Relaxed structures: R3c BiAlO3(11-20) on Cmc21 Ge2ON2(110)

2 cells of BiAlO3(11-20) on 3 of Ge2ON2(110), with [1-10-1] along [1-10]; the film is strained by +1.8% and +0.6% in the plane and −0.4% along its normal. The learned potential PET-MAD placed the film on the substrate, for up to three pairs of terminations. DFT then relaxed up to 6 Å on each side of the interface, with the rest of the substrate held and the rest of the film rigid, and the same atoms of each slab alone.

The interface (28 Al, 28 Bi, 48 Ge, 48 N and 108 O atoms), relaxed in r2SCAN+rVV10:
260
Lattice="0 5.4668 0 -15.3273 0 0 0 0 51.2" pbc="T T F"
N -14.592 2.428 6.78
N -9.483 2.428 6.78
N -4.374 2.428 6.78
Ge -12.966 2.766 7.207
Ge -7.857 2.766 7.207
Ge -2.748 2.766 7.207
O -12.248 4.341 7.217
O -7.139 4.341 7.217
O -2.03 4.341 7.217
N -11.974 1.556 8.054
N -6.865 1.556 8.054
N -1.756 1.556 8.054
Ge -15.279 1.735 8.285
Ge -10.17 1.735 8.285
Ge -5.061 1.735 8.285
Ge -12.754 5.447 8.531
Ge -7.645 5.447 8.531
Ge -2.536 5.447 8.531
N -14.547 0.107 8.788
N -9.438 0.107 8.788
N -4.329 0.107 8.788
O -14.951 2.779 9.701
O -9.842 2.779 9.701
O -4.733 2.779 9.701
Ge -15.309 4.463 10.038
Ge -10.199 4.463 10.038
Ge -5.09 4.463 10.038
N -11.994 4.806 10.057
N -6.885 4.806 10.057
N -1.776 4.806 10.057
N -14.55 4.809 11.667
N -9.441 4.809 11.667
N -4.332 4.809 11.667
Ge -12.757 5.132 11.693
Ge -7.648 5.132 11.693
Ge -2.538 5.132 11.693
O -12.311 1.32 12.099
O -7.202 1.32 12.099
O -2.093 1.32 12.099
N -11.995 4.025 12.938
N -6.886 4.025 12.938
N -1.777 4.025 12.938
Ge -15.311 4.192 13.214
Ge -10.202 4.192 13.214
Ge -5.093 4.192 13.214
Ge -12.757 2.423 13.398
Ge -7.648 2.423 13.398
Ge -2.538 2.423 13.398
N -14.55 2.591 13.674
N -9.441 2.591 13.674
N -4.332 2.591 13.674
O -14.866 5.295 14.513
O -9.757 5.295 14.513
O -4.647 5.295 14.513
Ge -15.311 1.484 14.919
Ge -10.202 1.484 14.919
Ge -5.093 1.484 14.919
N -11.995 1.806 14.944
N -6.886 1.806 14.944
N -1.777 1.806 14.944
N -14.55 1.789 16.556
N -9.441 1.789 16.556
N -4.332 1.789 16.556
Ge -12.757 2.111 16.582
Ge -7.648 2.111 16.582
Ge -2.538 2.111 16.582
O -12.311 3.766 16.988
O -7.202 3.766 16.988
O -2.093 3.766 16.988
N -11.995 1.004 17.827
N -6.886 1.004 17.827
N -1.777 1.004 17.827
Ge -15.311 1.171 18.103
Ge -10.202 1.171 18.103
Ge -5.093 1.171 18.103
Ge -12.757 4.87 18.287
Ge -7.648 4.87 18.287
Ge -2.538 4.87 18.287
N -14.55 5.037 18.563
N -9.441 5.037 18.563
N -4.332 5.037 18.563
O -14.866 2.275 19.402
O -9.757 2.275 19.402
O -4.647 2.275 19.402
Ge -15.311 3.93 19.808
Ge -10.202 3.93 19.808
Ge -5.093 3.93 19.808
N -1.767 4.279 19.837
N -11.992 4.273 19.852
N -6.877 4.312 19.858
N -14.534 4.248 21.449
N -9.429 4.159 21.425
N -4.32 4.181 21.429
Ge -12.729 4.515 21.516
Ge -7.653 4.535 21.515
Ge -2.541 4.54 21.48
O -2.14 0.709 21.962
O -12.161 0.619 22.087
O -7.233 0.673 22.107
N -6.878 3.37 22.679
N -1.771 3.389 22.664
N -11.968 3.388 22.761
Ge -15.304 3.492 22.924
Ge -5.113 3.556 22.945
Ge -10.18 3.614 22.989
Ge -2.584 1.844 23.249
Ge -12.669 1.777 23.325
N -14.494 1.895 23.306
Ge -7.607 1.85 23.379
N -4.369 2.009 23.544
N -9.361 2.159 23.723
O -9.503 4.869 24.021
O -4.678 4.73 24.156
O -14.967 4.557 24.326
Ge -0.051 0.81 24.488
Ge -5.221 0.818 24.663
Ge -10.174 0.858 24.699
N -1.748 1.369 24.774
N -11.889 1.363 24.954
N -6.875 1.484 25.031
O -6.958 4.495 25.941
O -14.633 1.257 26.004
O -3.112 3.872 26.125
O -11.02 4.156 26.12
O -4.48 0.83 26.306
O -9.428 0.677 26.37
Bi -8.603 3.349 26.542
Al -7.551 0.512 26.745
Bi -1.414 2.591 26.718
Bi -12.552 2.847 26.675
Bi -4.922 2.985 27.039
Al -3.072 5.423 27.023
Al -11.178 0.102 27.25
O -1.379 0.354 27.239
Al -14.747 0.242 27.448
O -12.971 5.383 27.476
O -7.354 1.885 27.958
O -11.163 1.82 28.081
O -3.261 2.007 28.182
O -7.856 4.677 28.198
O -15.143 4.234 28.417
O -3.528 4.648 28.584
O -10.84 4.586 28.709
O -14.913 1.442 28.764
O -5.463 3.226 29.388
Al -7.274 2.934 29.649
Bi -1.22 0.012 29.726
Al -11.052 2.944 29.685
Al -14.824 2.961 29.744
Al -3.336 3.029 29.72
O -12.949 3.215 29.662
Bi -12.83 5.418 29.839
Bi -5.205 0.003 29.866
O -9.129 3.115 29.936
Bi -9.107 5.407 29.86
O -1.534 3.16 30.044
O -7.145 4.565 30.922
O -11.235 1.654 31.015
O -3.719 1.665 30.972
O -14.825 4.644 30.951
O -7.138 1.809 31.137
O -3.754 4.403 31.131
O -11.176 4.372 31.215
O -14.828 1.935 31.321
O -9.169 0.46 32.225
O -1.506 0.46 32.225
Al -14.869 0.296 32.424
Al -11.037 0.295 32.423
Al -7.206 0.296 32.424
Al -3.373 0.295 32.423
Bi -12.781 2.745 32.414
Bi -8.949 2.745 32.434
Bi -5.117 2.745 32.414
Bi -1.285 2.745 32.434
O -13.002 0.46 32.62
O -5.338 0.46 32.62
O -11 1.881 33.611
O -3.337 1.881 33.611
O -15.125 4.402 33.692
O -7.461 4.402 33.692
O -15.124 1.668 33.819
O -7.461 1.668 33.819
O -11.003 4.616 33.904
O -3.34 4.616 33.904
O -13.001 3.193 34.889
O -5.338 3.193 34.889
Bi -12.781 0.011 35.099
Bi -8.949 0.011 35.078
Bi -5.117 0.011 35.099
Bi -1.285 0.011 35.078
Al -14.868 3.029 35.088
Al -11.038 3.029 35.088
Al -7.205 3.029 35.088
Al -3.374 3.029 35.088
O -9.17 3.193 35.285
O -1.506 3.193 35.285
O -14.832 4.615 36.275
O -7.168 4.615 36.275
O -11.293 1.669 36.356
O -3.629 1.669 36.356
O -11.292 4.401 36.484
O -3.629 4.401 36.484
O -14.835 1.883 36.568
O -7.171 1.883 36.568
O -9.169 0.46 37.553
O -1.506 0.46 37.553
Bi -12.781 2.745 37.743
Bi -5.117 2.745 37.743
Al -14.869 0.296 37.753
Al -11.037 0.295 37.752
Al -7.206 0.296 37.753
Al -3.373 0.295 37.752
Bi -8.949 2.745 37.763
Bi -1.285 2.745 37.763
O -13.002 0.46 37.949
O -5.338 0.46 37.949
O -11 1.881 38.939
O -3.337 1.881 38.939
O -15.056 4.47 39.075
O -7.393 4.47 39.075
O -15.147 1.7 39.16
O -7.484 1.7 39.16
O -10.994 4.608 39.218
O -3.331 4.608 39.218
O -13.044 3.116 40.093
O -5.38 3.116 40.093
Bi -12.995 5.378 40.25
Bi -5.331 5.378 40.25
Al -11.056 2.992 40.447
Al -3.392 2.992 40.447
Bi -9.05 5.455 40.383
Bi -1.387 5.455 40.383
Al -14.91 2.94 40.545
Al -7.246 2.94 40.545
O -9.176 3.251 40.667
O -1.512 3.251 40.667
O -11.604 4.342 41.688
O -3.94 4.342 41.688
O -14.664 4.523 41.687
O -7 4.523 41.687
O -11.294 1.761 41.882
O -3.63 1.761 41.882
O -14.661 1.818 42.013
O -6.997 1.818 42.013
O -9.394 0.057 42.646
O -1.73 0.057 42.646
Al -11.19 0.094 42.941
Al -3.526 0.094 42.941
Al -14.545 0.306 43.008
Al -6.882 0.306 43.008
Bi -12.702 2.853 43.138
Bi -5.039 2.853 43.138
O -12.831 0.6 43.523
O -5.167 0.6 43.523
Bi -8.96 3.671 43.654
Bi -1.297 3.671 43.654
O -10.958 4.202 44.204
O -3.295 4.202 44.204
O -15.212 4.985 44.422
O -7.548 4.985 44.422

The strained slab of R3c BiAlO3(11-20) alone (28 Al, 28 Bi and 84 O atoms), relaxed in r2SCAN+rVV10:
140
Lattice="0 5.4668 0 -15.3273 0 0 0 0 32" pbc="T T F"
O -7.145 4.606 6.711
O -3.703 4.997 6.653
O -11.135 4.451 6.912
O -14.76 4.063 6.986
Bi -5.199 3.777 7.345
Bi -9.093 3.607 7.411
O -1.261 0.586 7.54
O -9.173 0.257 7.812
Bi -12.849 3.363 7.805
Bi -1.165 2.882 7.949
Al -14.925 0.093 8.13
Al -2.977 0.287 8.067
Al -11.02 0.287 8.234
O -13.041 0.074 8.273
Al -7.35 0.196 8.258
O -5.551 0.033 8.476
O -10.958 1.882 9.033
O -15.038 1.778 9.14
O -3.168 1.755 9.072
O -7.793 4.152 9.261
O -3.084 4.463 9.34
O -0.021 4.39 9.428
O -7.448 1.438 9.526
O -10.927 4.568 9.594
O -13.033 3.237 10.306
O -5.346 3.249 10.39
Al -3.421 2.908 10.499
Al -11.026 2.932 10.557
Al -7.269 2.894 10.586
Al -14.891 2.977 10.648
Bi -5.248 5.453 10.712
Bi -1.52 5.345 10.84
Bi -12.875 5.438 10.837
Bi -9.033 5.45 10.751
O -9.212 3.092 11.048
O -1.516 3.093 10.956
O -7.157 4.655 11.811
O -11.357 1.642 11.898
O -3.647 1.723 11.942
O -14.797 4.538 11.928
O -3.521 4.482 11.994
O -14.801 1.816 12.098
O -11.374 4.378 12.117
O -7.131 1.91 12.194
O -9.177 0.455 13.146
O -1.513 0.455 13.146
Al -14.877 0.291 13.346
Al -11.044 0.291 13.345
Al -7.213 0.291 13.346
Al -3.381 0.291 13.345
Bi -12.788 2.74 13.336
Bi -5.125 2.74 13.336
Bi -8.957 2.74 13.356
Bi -1.293 2.74 13.356
O -13.009 0.455 13.542
O -5.346 0.455 13.542
O -11.008 1.877 14.532
O -3.344 1.877 14.532
O -15.132 4.397 14.614
O -7.469 4.397 14.614
O -15.132 1.664 14.741
O -7.468 1.664 14.741
O -11.011 4.612 14.825
O -3.347 4.612 14.825
O -13.009 3.189 15.811
O -5.345 3.189 15.811
Bi -12.788 0.007 16.02
Bi -8.957 0.007 16
Bi -5.125 0.007 16.02
Bi -1.293 0.007 16
Al -14.876 3.024 16.009
Al -11.045 3.025 16.01
Al -7.212 3.024 16.009
Al -3.382 3.025 16.01
O -9.178 3.189 16.206
O -1.514 3.189 16.206
O -14.84 4.61 17.197
O -7.176 4.61 17.197
O -11.301 1.664 17.278
O -3.637 1.664 17.278
O -11.3 4.397 17.405
O -3.636 4.397 17.405
O -14.843 1.878 17.49
O -7.179 1.878 17.49
O -9.177 0.455 18.475
O -1.513 0.455 18.475
Al -14.877 0.291 18.674
Al -11.044 0.291 18.674
Al -7.213 0.291 18.674
Al -3.381 0.291 18.674
Bi -12.788 2.74 18.664
Bi -8.957 2.74 18.685
Bi -5.125 2.74 18.664
Bi -1.293 2.74 18.685
O -13.009 0.455 18.87
O -5.346 0.455 18.87
O -11.008 1.877 19.861
O -3.344 1.877 19.861
O -15.064 4.465 19.996
O -7.4 4.465 19.996
O -15.155 1.696 20.081
O -7.491 1.696 20.081
O -11.002 4.604 20.139
O -3.338 4.604 20.139
O -13.052 3.111 21.014
O -5.388 3.111 21.014
Bi -13.002 5.374 21.172
Bi -5.339 5.374 21.172
Bi -9.058 5.45 21.305
Bi -1.394 5.45 21.305
Al -11.063 2.988 21.369
Al -3.399 2.988 21.369
Al -14.917 2.935 21.466
Al -7.253 2.935 21.466
O -9.183 3.246 21.589
O -1.52 3.246 21.589
O -11.611 4.337 22.61
O -3.948 4.337 22.61
O -14.672 4.519 22.608
O -7.008 4.519 22.608
O -11.301 1.756 22.804
O -3.638 1.756 22.804
O -14.669 1.814 22.935
O -7.005 1.814 22.935
O -9.402 0.052 23.567
O -1.738 0.052 23.567
Al -11.197 0.09 23.862
Al -3.534 0.09 23.862
Al -14.553 0.302 23.93
Al -6.889 0.302 23.93
Bi -12.71 2.848 24.06
Bi -5.046 2.848 24.06
O -12.838 0.596 24.445
O -5.175 0.596 24.445
Bi -8.968 3.667 24.576
Bi -1.304 3.667 24.576
O -10.966 4.197 25.126
O -3.302 4.197 25.126
O -15.219 4.981 25.343
O -7.556 4.981 25.343

The interface (28 Al, 28 Bi, 48 Ge, 48 N and 108 O atoms), relaxed in r2SCAN+rVV10:
260
Lattice="0 5.4668 0 -15.3273 0 0 0 0 51.84" pbc="T T F"
N -14.592 2.428 6.81
N -9.483 2.428 6.81
N -4.374 2.428 6.81
Ge -12.966 2.766 7.237
Ge -7.857 2.766 7.237
Ge -2.748 2.766 7.237
O -12.248 4.341 7.247
O -7.139 4.341 7.247
O -2.03 4.341 7.247
N -11.974 1.556 8.084
N -6.865 1.556 8.084
N -1.756 1.556 8.084
Ge -15.279 1.735 8.315
Ge -10.17 1.735 8.315
Ge -5.061 1.735 8.315
Ge -12.754 5.447 8.561
Ge -7.645 5.447 8.561
Ge -2.536 5.447 8.561
N -14.547 0.107 8.818
N -9.438 0.107 8.818
N -4.329 0.107 8.818
O -14.951 2.779 9.731
O -9.842 2.779 9.731
O -4.733 2.779 9.731
Ge -15.309 4.463 10.068
Ge -10.199 4.463 10.068
Ge -5.09 4.463 10.068
N -11.994 4.806 10.088
N -6.885 4.806 10.088
N -1.776 4.806 10.088
N -14.55 4.809 11.697
N -9.441 4.809 11.697
N -4.332 4.809 11.697
Ge -12.757 5.132 11.723
Ge -7.648 5.132 11.723
Ge -2.538 5.132 11.723
O -12.311 1.32 12.129
O -7.202 1.32 12.129
O -2.093 1.32 12.129
N -11.995 4.025 12.968
N -6.886 4.025 12.968
N -1.777 4.025 12.968
Ge -15.311 4.192 13.244
Ge -10.202 4.192 13.244
Ge -5.093 4.192 13.244
Ge -12.757 2.423 13.428
Ge -7.648 2.423 13.428
Ge -2.538 2.423 13.428
N -14.55 2.591 13.704
N -9.441 2.591 13.704
N -4.332 2.591 13.704
O -14.866 5.295 14.543
O -9.757 5.295 14.543
O -4.647 5.295 14.543
Ge -15.311 1.484 14.949
Ge -10.202 1.484 14.949
Ge -5.093 1.484 14.949
N -11.995 1.806 14.975
N -6.886 1.806 14.975
N -1.777 1.806 14.975
N -14.55 1.789 16.586
N -9.441 1.789 16.586
N -4.332 1.789 16.586
Ge -12.757 2.111 16.612
Ge -7.648 2.111 16.612
Ge -2.538 2.111 16.612
O -12.311 3.766 17.018
O -7.202 3.766 17.018
O -2.093 3.766 17.018
N -11.995 1.004 17.857
N -6.886 1.004 17.857
N -1.777 1.004 17.857
Ge -15.311 1.171 18.133
Ge -10.202 1.171 18.133
Ge -5.093 1.171 18.133
Ge -12.757 4.87 18.317
Ge -7.648 4.87 18.317
Ge -2.538 4.87 18.317
N -14.55 5.037 18.593
N -9.441 5.037 18.593
N -4.332 5.037 18.593
O -14.866 2.275 19.432
O -9.757 2.275 19.432
O -4.647 2.275 19.432
Ge -15.311 3.93 19.838
Ge -10.202 3.93 19.838
Ge -5.093 3.93 19.838
N -6.892 4.218 19.84
N -1.775 4.213 19.834
N -11.995 4.293 19.892
N -4.313 4.301 21.45
Ge -2.514 4.62 21.443
N -14.56 4.186 21.518
N -9.451 4.248 21.475
Ge -7.659 4.611 21.452
O -2.121 0.855 21.634
Ge -12.763 4.526 21.555
O -7.174 0.812 21.716
O -12.439 0.7 22.09
N -6.892 3.541 22.709
N -1.783 3.527 22.721
N -12.002 3.393 22.778
Ge -2.603 1.899 22.963
Ge -10.195 3.496 22.974
Ge -5.103 3.664 22.96
Ge -7.57 1.873 23.071
Ge -15.311 3.617 23.096
N -9.356 1.914 23.325
N -4.388 2.028 23.281
Ge -12.719 1.81 23.445
N -14.539 2.073 23.782
O -4.633 4.692 24.333
O -9.736 4.526 24.351
Ge -5.14 0.903 24.511
N -2.05 1.2 24.502
O -15.003 4.753 24.452
Ge -10.004 0.776 24.592
N -6.881 1.238 24.599
Ge -0.279 0.917 24.759
N -11.677 1.37 24.866
O -9.11 0.972 26.178
O -4.721 1.429 26.179
Bi -2.653 2.22 26.39
O -0.566 1.214 26.497
Bi -7.211 2.069 26.689
Bi -11.388 2.508 26.846
O -13.275 1.699 26.969
O -6.618 0.258 27.484
O -2.873 0.404 27.47
O -11.127 0.45 27.593
Al -4.811 0.355 27.844
Al -9.39 0.309 27.878
Bi -14.736 3.09 27.985
Al -12.874 0.265 28.093
Al -1.112 0.335 28.077
O -14.64 5.377 28.189
O -12.583 3.926 28.568
O -8.855 1.737 28.72
O -4.723 4.386 28.927
O -9 4.453 28.931
O -1.119 1.833 29.018
O -4.831 1.559 29.136
O -1.389 4.468 29.212
O -12.721 1.261 29.533
Al -8.842 2.924 30.104
O -6.94 3.252 30.136
Al -5.05 2.969 30.216
O -14.523 3.221 30.179
Bi -7.052 5.402 30.211
Al -12.649 2.889 30.319
Bi -3.365 0.004 30.386
Al -1.355 3.035 30.406
O -10.784 3.156 30.509
Bi -14.73 0.081 30.587
Bi -10.771 5.396 30.593
O -3.168 3.177 30.7
O -12.721 4.653 31.535
O -5.182 4.759 31.505
O -8.681 1.796 31.613
O -8.77 4.603 31.624
O -0.978 1.716 31.682
O -0.995 4.4 31.816
O -5.169 1.994 31.882
O -12.779 1.964 31.952
O -10.786 0.517 32.84
O -3.122 0.517 32.84
Al -12.75 0.352 33.04
Al -8.919 0.352 33.039
Al -5.086 0.352 33.04
Al -1.255 0.352 33.039
Bi -14.838 2.801 33.03
Bi -11.007 2.801 33.05
Bi -7.175 2.801 33.03
Bi -3.343 2.801 33.05
O -14.617 0.516 33.236
O -6.954 0.516 33.236
O -8.955 1.938 34.226
O -1.292 1.938 34.226
O -12.494 4.458 34.308
O -4.831 4.458 34.308
O -12.495 1.725 34.435
O -4.831 1.725 34.435
O -8.952 4.673 34.519
O -1.289 4.673 34.519
O -14.618 3.25 35.505
O -6.954 3.25 35.505
Bi -14.838 0.068 35.714
Bi -11.006 0.068 35.694
Bi -7.175 0.068 35.714
Bi -3.343 0.068 35.694
Al -12.751 3.085 35.703
Al -8.918 3.086 35.704
Al -5.087 3.085 35.703
Al -1.254 3.086 35.704
O -10.785 3.25 35.9
O -3.122 3.25 35.9
O -12.787 4.671 36.891
O -5.124 4.671 36.891
O -8.662 1.725 36.972
O -0.999 1.725 36.972
O -8.663 4.458 37.099
O -0.999 4.458 37.099
O -12.784 1.939 37.184
O -5.12 1.939 37.184
O -10.786 0.517 38.169
O -3.122 0.517 38.169
Al -12.75 0.352 38.368
Al -8.919 0.352 38.368
Al -5.086 0.352 38.368
Al -1.255 0.352 38.368
Bi -14.838 2.801 38.358
Bi -11.007 2.801 38.379
Bi -7.175 2.801 38.358
Bi -3.343 2.801 38.379
O -14.617 0.516 38.565
O -6.954 0.516 38.565
O -8.955 1.938 39.555
O -1.292 1.938 39.555
O -12.547 4.489 39.661
O -4.883 4.489 39.661
O -12.503 1.739 39.753
O -4.839 1.739 39.753
O -8.948 4.678 39.858
O -1.284 4.678 39.858
O -14.602 3.264 40.754
O -6.939 3.264 40.754
Bi -14.712 0.006 40.934
Bi -7.049 0.006 40.934
Bi -10.958 0.011 40.979
Bi -3.295 0.011 40.979
Al -8.909 3.085 41.046
Al -1.245 3.085 41.046
Al -12.724 3.053 41.079
Al -5.06 3.053 41.079
O -10.784 3.25 41.208
O -3.12 3.25 41.208
O -8.514 1.738 42.246
O -0.85 1.738 42.246
O -12.806 4.617 42.277
O -5.143 4.617 42.277
O -12.949 1.926 42.498
O -5.285 1.926 42.498
O -8.618 4.359 42.49
O -0.955 4.359 42.49
O -10.704 0.472 43.303
O -3.041 0.472 43.303
Al -12.884 0.429 43.528
Al -8.853 0.393 43.458
Al -5.22 0.429 43.528
Al -1.189 0.393 43.458
Bi -14.874 2.624 43.829
Bi -7.21 2.624 43.829
O -14.675 0.414 43.877
O -7.011 0.414 43.877
Bi -10.959 2.45 44.17
Bi -3.296 2.45 44.17
O -9.023 1.676 44.811
O -1.36 1.676 44.811
O -12.436 1.284 45.04
O -4.773 1.284 45.04

The strained slab of R3c BiAlO3(11-20) alone (28 Al, 28 Bi and 84 O atoms), relaxed in r2SCAN+rVV10:
140
Lattice="0 5.4668 0 -15.3273 0 0 0 0 32" pbc="T T F"
O -8.52 1.024 6.649
O -1.027 1.515 6.724
O -5.113 1.62 6.877
O -12.937 1.868 6.976
Bi -7.12 2.286 7.488
Bi -14.859 2.628 7.664
O -10.974 0.437 7.788
O -3.087 0.395 7.85
Bi -3.292 2.593 7.8
Bi -11.185 2.777 7.99
Al -9.237 0.403 8.133
Al -12.756 0.455 8.249
Al -1.293 0.474 8.208
Al -4.916 0.374 8.258
O -14.624 0.538 8.367
O -6.718 0.419 8.46
O -12.563 4.327 9.126
O -9.101 1.869 9.189
O -4.682 4.349 9.242
O -1.441 1.957 9.261
O -9.009 4.59 9.361
O -12.399 1.724 9.521
O -4.591 1.731 9.474
O -1.271 4.638 9.466
O -14.618 3.253 10.539
O -6.943 3.279 10.479
Al -8.889 3.046 10.573
Al -5.039 3.092 10.646
Bi -7.109 0.016 10.657
Al -12.761 3.101 10.694
Al -1.237 3.075 10.674
Bi -14.801 0.026 10.76
Bi -10.805 0.02 10.838
Bi -3.219 0.033 10.758
O -10.797 3.281 10.88
O -3.086 3.283 11.027
O -12.761 4.706 11.843
O -5.123 4.738 11.826
O -0.987 1.741 11.973
O -8.699 1.805 11.97
O -8.795 4.556 11.999
O -1.009 4.497 12.079
O -12.781 1.977 12.198
O -5.14 1.998 12.184
O -10.784 0.541 13.149
O -3.12 0.541 13.149
Al -12.747 0.377 13.348
Al -8.917 0.377 13.348
Al -5.084 0.377 13.348
Al -1.253 0.377 13.348
Bi -14.836 2.826 13.339
Bi -7.172 2.826 13.339
Bi -11.004 2.826 13.359
Bi -3.341 2.826 13.359
O -14.615 0.541 13.545
O -6.951 0.541 13.545
O -8.953 1.963 14.535
O -1.289 1.963 14.535
O -12.492 4.483 14.617
O -4.828 4.483 14.617
O -12.492 1.749 14.744
O -4.829 1.749 14.744
O -8.95 4.697 14.828
O -1.286 4.697 14.828
O -14.615 3.275 15.814
O -6.952 3.275 15.814
Bi -14.836 0.092 16.023
Bi -11.004 0.092 16.003
Bi -7.172 0.092 16.023
Bi -3.341 0.092 16.003
Al -12.748 3.11 16.012
Al -8.915 3.11 16.013
Al -5.085 3.11 16.012
Al -1.252 3.11 16.013
O -10.783 3.274 16.209
O -3.119 3.274 16.209
O -12.785 4.696 17.199
O -5.121 4.696 17.199
O -8.66 1.75 17.281
O -0.996 1.75 17.281
O -8.661 4.483 17.408
O -0.997 4.483 17.408
O -12.782 1.964 17.493
O -5.118 1.964 17.493
O -10.784 0.541 18.478
O -3.12 0.541 18.478
Al -12.747 0.377 18.677
Al -8.917 0.377 18.677
Al -5.084 0.377 18.677
Al -1.253 0.377 18.677
Bi -14.836 2.826 18.667
Bi -11.004 2.826 18.688
Bi -7.172 2.826 18.667
Bi -3.341 2.826 18.688
O -14.615 0.541 18.873
O -6.951 0.541 18.873
O -8.953 1.963 19.864
O -1.289 1.963 19.864
O -12.544 4.514 19.97
O -4.881 4.514 19.97
O -12.5 1.763 20.062
O -4.837 1.763 20.062
O -8.945 4.703 20.167
O -1.282 4.703 20.167
O -14.6 3.288 21.063
O -6.936 3.288 21.063
Bi -14.71 0.03 21.243
Bi -7.046 0.03 21.243
Bi -10.956 0.035 21.288
Bi -3.292 0.035 21.288
Al -12.722 3.078 21.388
Al -8.906 3.11 21.355
Al -5.058 3.078 21.388
Al -1.243 3.11 21.355
O -10.782 3.274 21.517
O -3.118 3.274 21.517
O -8.512 1.763 22.555
O -0.848 1.763 22.555
O -12.804 4.642 22.586
O -5.14 4.642 22.586
O -12.946 1.95 22.807
O -5.283 1.95 22.807
O -8.616 4.384 22.799
O -0.952 4.384 22.799
O -10.702 0.497 23.611
O -3.038 0.497 23.611
Al -8.85 0.417 23.767
Al -1.187 0.417 23.767
Al -12.881 0.454 23.837
Al -5.218 0.454 23.837
Bi -14.872 2.648 24.138
Bi -7.208 2.648 24.138
O -14.673 0.438 24.186
O -7.009 0.438 24.186
Bi -10.957 2.474 24.479
Bi -3.293 2.474 24.479
O -9.021 1.701 25.12
O -1.357 1.701 25.12
O -12.434 1.308 25.349
O -4.77 1.308 25.349
